Relaxed point defects in In2Se5Bi2 (P-3m1)

Each is one defect in a periodic cell, named by the atoms that it adds and removes. Nearby atoms may have rearranged, and its site needn't be the most stable one. Unless it was free, the lattice is the bulk crystal's, which may come from another functional.

One In vacancy (Bi14In13Se35), relaxed in r2SCAN+rVV10:
62
Lattice="-8.1827 -7.0864 0 10.2284 -3.5432 0 -18.4111 -3.5432 18.243" pbc="T T T"
In -4.043 -7.112 1.334
In -0.025 -7.077 1.334
In -2.064 -3.614 1.335
In 4.087 -7.061 1.356
In 2.1 -3.596 1.354
In 6.094 -3.604 1.354
Se 2.033 -8.592 1.976
Se -6.384 -8.139 1.976
Se -1.782 -1.075 1.975
Se -2.038 -8.319 2.582
Se -4.112 -4.748 2.582
Se 0.019 -4.737 2.581
Se 4.094 -4.754 2.69
Se -8.178 -9.48 5.526
Se -4.1 -9.473 5.54
Se 2.044 -5.951 5.54
Se -10.228 -5.942 5.526
Se -6.14 -5.935 5.526
Se -2.044 -5.938 5.542
Se -4.078 -2.39 5.541
Bi -14.319 -8.3 7.122
Bi -10.219 -8.297 7.115
Bi -6.143 -8.294 7.113
Bi -2.041 -8.302 7.117
Bi -8.183 -4.766 7.115
Bi -4.095 -4.758 7.116
Bi 0.002 -4.753 7.116
Se -10.225 -10.664 9.088
Se -6.133 -10.66 9.083
Se -12.273 -7.122 9.082
Se -8.181 -7.119 9.084
Se -4.09 -7.115 9.088
Se -10.23 -3.577 9.087
Se -6.138 -3.574 9.082
Bi -2.044 -5.938 11.047
Bi -16.365 -9.485 11.053
Bi -12.269 -9.479 11.052
Bi -8.18 -9.472 11.055
Bi -14.322 -5.935 11.052
Bi -10.22 -5.944 11.055
Bi -6.145 -5.941 11.056
Se -12.285 -11.848 12.629
Se -18.407 -8.286 12.629
Se -14.318 -8.299 12.626
Se -10.224 -8.301 12.643
Se -6.136 -8.296 12.643
Se -12.262 -4.765 12.629
Se -8.186 -4.758 12.644
Se -20.455 -9.479 15.473
Se -16.379 -9.495 15.578
Se -12.25 -9.487 15.579
Se -14.321 -5.915 15.578
Se -14.579 -13.16 16.185
Se -9.976 -6.095 16.184
Se -18.396 -5.642 16.183
In -22.455 -10.63 16.806
In -18.459 -10.638 16.805
In -14.298 -10.62 16.827
In -20.449 -7.172 16.807
In -16.337 -7.155 16.825
In -12.317 -7.122 16.826
In -18.408 -3.573 18.203
